Relaxed structures from a DFT study of HI adsorbed on Ni-terminated δ-Ni2Si(100) (axes b < a < c)

They can include metastable forms and reference structures, such as a clean host or a free molecule. Learned potentials proposed many of the starting structures, and made any amorphous part.

A slab (HINi48Si24), relaxed in rev-vdW-DF2 with the first 32 atoms held:
74
Lattice="10.2355 0 0 -0.551 10.2207 0 0 0 22.5" pbc="T T F"
Ni 0.311 1.679 6
Ni 7.85 4.234 6
Ni 5.154 6.789 6
Ni 2.457 9.344 6
Ni 4.737 0.949 6.646
Ni 2.041 3.504 6.646
Ni 9.58 6.059 6.646
Ni 6.883 8.614 6.646
Si 9.008 0.055 6.872
Si 6.311 2.61 6.872
Si 3.615 5.165 6.872
Si 0.918 7.72 6.872
Si 2.542 1.332 7.232
Si -0.155 3.887 7.232
Si 7.384 6.443 7.232
Si 4.687 8.998 7.232
Ni 8.507 2.226 7.459
Ni 5.81 4.782 7.459
Ni 3.114 7.337 7.459
Ni 0.417 9.892 7.459
Ni 6.777 0.401 8.104
Ni 4.081 2.956 8.104
Ni 1.384 5.511 8.104
Ni 8.923 8.067 8.104
Ni 0.762 2.154 8.508
Ni 8.3 4.709 8.508
Ni 5.604 7.264 8.508
Ni 2.907 9.819 8.508
Ni 9.268 0.329 9.154
Ni 6.571 2.884 9.154
Ni 3.874 5.439 9.154
Ni 1.178 7.994 9.154
Si 4.995 1.224 9.345
Si 2.302 3.776 9.345
Si 9.842 6.33 9.328
Si 7.139 8.891 9.328
Si 8.732 2.466 9.787
Si 6.035 5.018 9.791
Si 3.341 7.575 9.787
Si 0.638 10.125 9.791
Ni 2.773 1.576 9.928
Ni 0.081 4.132 9.923
Ni 7.618 6.689 9.908
Ni 4.919 9.246 9.923
Ni 7.189 0.849 10.534
Ni 4.499 3.397 10.539
Ni 1.808 5.946 10.534
Ni 9.328 8.494 10.584
Ni 0.346 1.72 11.042
Ni 7.888 4.273 11.047
Ni 5.191 6.829 11.048
Ni 2.496 9.382 11.042
Ni 4.713 0.926 11.576
Ni 2.019 3.479 11.576
Ni 9.554 6.038 11.554
Ni 6.863 8.588 11.553
Ni 8.475 2.197 12.219
Ni 5.784 4.753 12.22
Si 7.371 6.429 12.228
Ni 3.085 7.304 12.219
Si 0.849 7.649 12.225
Ni 0.396 9.869 12.214
Si 8.39 10.203 12.222
Si 2.525 1.315 12.259
Si 6.238 2.537 12.289
Si -0.176 3.871 12.251
Si 3.546 5.089 12.288
Si 4.672 8.975 12.251
Ni 6.742 0.356 12.884
Ni 4.041 2.914 12.905
Ni 1.341 5.473 12.885
Ni 8.89 8.033 12.977
I 8.77 7.922 15.497
H -0.392 9.06 16.008

A slab (HINi48Si24), relaxed in rev-vdW-DF2 with the first 32 atoms held:
74
Lattice="10.2355 0 0 -0.551 10.2207 0 0 0 22.5" pbc="T T F"
Ni 0.311 1.679 6
Ni 7.85 4.234 6
Ni 5.154 6.789 6
Ni 2.457 9.344 6
Ni 4.737 0.949 6.646
Ni 2.041 3.504 6.646
Ni 9.58 6.059 6.646
Ni 6.883 8.614 6.646
Si 9.008 0.055 6.872
Si 6.311 2.61 6.872
Si 3.615 5.165 6.872
Si 0.918 7.72 6.872
Si 2.542 1.332 7.232
Si -0.155 3.887 7.232
Si 7.384 6.443 7.232
Si 4.687 8.998 7.232
Ni 8.507 2.226 7.459
Ni 5.81 4.782 7.459
Ni 3.114 7.337 7.459
Ni 0.417 9.892 7.459
Ni 6.777 0.401 8.104
Ni 4.081 2.956 8.104
Ni 1.384 5.511 8.104
Ni 8.923 8.067 8.104
Ni 0.762 2.154 8.508
Ni 8.3 4.709 8.508
Ni 5.604 7.264 8.508
Ni 2.907 9.819 8.508
Ni 9.268 0.329 9.154
Ni 6.571 2.884 9.154
Ni 3.874 5.439 9.154
Ni 1.178 7.994 9.154
Si 5 1.22 9.328
Si 2.297 3.781 9.328
Si 9.837 6.335 9.345
Si 7.144 8.886 9.345
Si 8.734 2.465 9.787
Si 6.031 5.015 9.791
Si 3.339 7.577 9.787
Si 0.641 10.129 9.791
Ni 2.775 1.579 9.908
Ni 0.077 4.136 9.923
Ni 7.615 6.687 9.928
Ni 4.923 9.243 9.924
Ni 7.202 0.836 10.534
Ni 1.796 5.959 10.534
Ni 9.341 8.508 10.539
Ni 4.486 3.384 10.584
Ni 0.348 1.718 11.048
Ni 7.89 4.271 11.042
Ni 5.189 6.831 11.042
Ni 2.494 9.383 11.048
Ni 4.711 0.927 11.553
Ni 2.02 3.477 11.553
Ni 9.555 6.036 11.576
Ni 6.862 8.589 11.576
Si 2.529 1.319 12.228
Ni 8.478 2.194 12.219
Si 6.242 2.539 12.224
Ni 5.789 4.759 12.214
Si 3.548 5.092 12.223
Ni 3.082 7.307 12.219
Ni 0.39 9.864 12.22
Si -0.17 3.865 12.251
Si 7.368 6.426 12.259
Si 0.845 7.648 12.288
Si 4.666 8.981 12.251
Si 8.388 10.199 12.288
Ni 6.734 0.363 12.885
Ni 1.349 5.466 12.885
Ni 8.883 8.025 12.905
Ni 4.048 2.922 12.977
I 3.934 2.807 15.496
H 4.978 3.97 16.009

A slab (HINi48Si24), relaxed in rev-vdW-DF2 with the first 32 atoms held:
74
Lattice="10.2355 0 0 -0.551 10.2207 0 0 0 22.5" pbc="T T F"
Ni 0.311 1.679 6
Ni 7.85 4.234 6
Ni 5.154 6.789 6
Ni 2.457 9.344 6
Ni 4.737 0.949 6.646
Ni 2.041 3.504 6.646
Ni 9.58 6.059 6.646
Ni 6.883 8.614 6.646
Si 9.008 0.055 6.872
Si 6.311 2.61 6.872
Si 3.615 5.165 6.872
Si 0.918 7.72 6.872
Si 2.542 1.332 7.232
Si -0.155 3.887 7.232
Si 7.384 6.443 7.232
Si 4.687 8.998 7.232
Ni 8.507 2.226 7.459
Ni 5.81 4.782 7.459
Ni 3.114 7.337 7.459
Ni 0.417 9.892 7.459
Ni 6.777 0.401 8.104
Ni 4.081 2.956 8.104
Ni 1.384 5.511 8.104
Ni 8.923 8.067 8.104
Ni 0.762 2.154 8.508
Ni 8.3 4.709 8.508
Ni 5.604 7.264 8.508
Ni 2.907 9.819 8.508
Ni 9.268 0.329 9.154
Ni 6.571 2.884 9.154
Ni 3.874 5.439 9.154
Ni 1.178 7.994 9.154
Si 9.83 6.324 9.24
Si 4.998 1.224 9.352
Si 2.309 3.771 9.36
Si 7.135 8.896 9.36
Si 8.73 2.458 9.796
Si 6.03 5.017 9.796
Si 3.348 7.573 9.781
Si 0.64 10.139 9.781
Ni 2.779 1.581 9.937
Ni 0.082 4.126 9.897
Ni 7.61 6.692 9.897
Ni 4.923 9.248 9.937
Ni 7.197 0.838 10.544
Ni 4.494 3.399 10.544
Ni 1.831 5.913 10.559
Ni 9.3 8.535 10.559
Ni 0.36 1.724 11.038
Ni 5.196 6.84 11.038
Ni 2.505 9.395 11.038
Ni 7.863 4.248 11.082
Ni 9.547 6.025 11.426
Ni 4.726 0.937 11.582
Ni 2.001 3.506 11.61
Ni 6.887 8.575 11.61
Si 0.904 7.705 11.892
Ni 8.492 2.159 12.232
Si -0.194 3.863 12.209
Ni 5.744 4.763 12.232
Si 7.362 6.402 12.209
Ni 3.104 7.311 12.232
Ni 0.391 9.881 12.232
Si 2.53 1.326 12.263
Si 6.255 2.551 12.292
Si 4.682 8.986 12.263
Si 3.496 5.09 12.357
Si 8.389 10.152 12.357
Ni 6.739 0.364 12.913
Ni 4.046 2.916 12.913
Ni 1.231 5.564 12.938
Ni 8.984 7.917 12.938
I 0.006 6.757 14.91
H 9.194 5.651 15.61

A slab (HINi48Si24), relaxed in rev-vdW-DF2 with the first 32 atoms held:
74
Lattice="10.2355 0 0 -0.551 10.2207 0 0 0 22.5" pbc="T T F"
Ni 0.311 1.679 6
Ni 7.85 4.234 6
Ni 5.154 6.789 6
Ni 2.457 9.344 6
Ni 4.737 0.949 6.646
Ni 2.041 3.504 6.646
Ni 9.58 6.059 6.646
Ni 6.883 8.614 6.646
Si 9.008 0.055 6.872
Si 6.311 2.61 6.872
Si 3.615 5.165 6.872
Si 0.918 7.72 6.872
Si 2.542 1.332 7.232
Si -0.155 3.887 7.232
Si 7.384 6.443 7.232
Si 4.687 8.998 7.232
Ni 8.507 2.226 7.459
Ni 5.81 4.782 7.459
Ni 3.114 7.337 7.459
Ni 0.417 9.892 7.459
Ni 6.777 0.401 8.104
Ni 4.081 2.956 8.104
Ni 1.384 5.511 8.104
Ni 8.923 8.067 8.104
Ni 0.762 2.154 8.508
Ni 8.3 4.709 8.508
Ni 5.604 7.264 8.508
Ni 2.907 9.819 8.508
Ni 9.268 0.329 9.154
Ni 6.571 2.884 9.154
Ni 3.874 5.439 9.154
Ni 1.178 7.994 9.154
Si 4.994 1.226 9.328
Si 2.298 3.78 9.345
Si 9.841 6.331 9.345
Si 7.146 8.885 9.327
Si 8.728 2.459 9.792
Si 6.036 5.021 9.787
Si 3.338 7.573 9.791
Si 0.644 10.13 9.787
Ni 2.773 1.581 9.923
Ni 0.077 4.132 9.928
Ni 7.62 6.687 9.923
Ni 4.921 9.244 9.906
Ni 4.492 3.404 10.534
Ni 1.803 5.953 10.54
Ni 9.348 8.501 10.534
Ni 7.183 0.829 10.584
Ni 0.349 1.716 11.042
Ni 7.886 4.273 11.042
Ni 5.19 6.827 11.048
Ni 2.493 9.383 11.048
Ni 4.715 0.921 11.552
Ni 2.016 3.481 11.576
Ni 9.558 6.033 11.575
Ni 6.857 8.591 11.552
Ni 8.485 2.204 12.223
Si 6.245 2.535 12.223
Ni 5.779 4.75 12.219
Ni 3.087 7.308 12.222
Si 4.674 8.983 12.225
Ni 0.387 9.86 12.219
Si 8.386 10.205 12.222
Si 2.525 1.31 12.251
Si -0.172 3.87 12.259
Si 3.542 5.092 12.288
Si 7.363 6.425 12.25
Si 0.849 7.643 12.288
Ni 4.045 2.91 12.884
Ni 1.344 5.469 12.905
Ni 8.879 8.029 12.884
Ni 6.742 0.363 12.973
I 6.837 0.455 15.496
H 5.215 9.537 16.013

A slab (HINi48Si24), relaxed in rev-vdW-DF2 with the first 32 atoms held:
74
Lattice="10.2355 0 0 -0.551 10.2207 0 0 0 22.5" pbc="T T F"
Ni 0.311 1.679 6
Ni 7.85 4.234 6
Ni 5.154 6.789 6
Ni 2.457 9.344 6
Ni 4.737 0.949 6.646
Ni 2.041 3.504 6.646
Ni 9.58 6.059 6.646
Ni 6.883 8.614 6.646
Si 9.008 0.055 6.872
Si 6.311 2.61 6.872
Si 3.615 5.165 6.872
Si 0.918 7.72 6.872
Si 2.542 1.332 7.232
Si -0.155 3.887 7.232
Si 7.384 6.443 7.232
Si 4.687 8.998 7.232
Ni 8.507 2.226 7.459
Ni 5.81 4.782 7.459
Ni 3.114 7.337 7.459
Ni 0.417 9.892 7.459
Ni 6.777 0.401 8.104
Ni 4.081 2.956 8.104
Ni 1.384 5.511 8.104
Ni 8.923 8.067 8.104
Ni 0.762 2.154 8.508
Ni 8.3 4.709 8.508
Ni 5.604 7.264 8.508
Ni 2.907 9.819 8.508
Ni 9.268 0.329 9.154
Ni 6.571 2.884 9.154
Ni 3.874 5.439 9.154
Ni 1.178 7.994 9.154
Si 4.999 1.224 9.35
Si 9.832 6.326 9.258
Si 2.308 3.772 9.363
Si 7.137 8.895 9.363
Si 8.731 2.457 9.795
Si 6.028 5.018 9.795
Si 3.348 7.572 9.782
Si 0.639 10.139 9.782
Ni 2.779 1.581 9.934
Ni 0.08 4.127 9.902
Ni 7.611 6.69 9.902
Ni 4.923 9.248 9.934
Ni 7.196 0.836 10.544
Ni 4.493 3.398 10.544
Ni 1.83 5.914 10.559
Ni 9.301 8.534 10.559
Ni 0.365 1.731 11.038
Ni 5.202 6.845 11.038
Ni 2.506 9.396 11.037
Ni 7.858 4.243 11.069
Ni 9.542 6.019 11.449
Ni 4.728 0.939 11.58
Ni 2.003 3.508 11.614
Ni 6.889 8.577 11.614
Si 0.899 7.7 11.912
Ni 8.497 2.159 12.226
Si -0.194 3.871 12.218
Ni 5.744 4.768 12.226
Si 7.37 6.403 12.218
Ni 3.108 7.311 12.223
Ni 0.392 9.886 12.223
Si 2.533 1.328 12.261
Si 6.261 2.556 12.281
Si 4.684 8.989 12.261
Si 3.497 5.09 12.37
Si 8.389 10.154 12.37
Ni 6.738 0.37 12.912
Ni 4.051 2.916 12.912
Ni 1.246 5.57 12.942
Ni 8.989 7.932 12.942
I -0.191 6.55 14.93
H 0.73 7.522 15.935
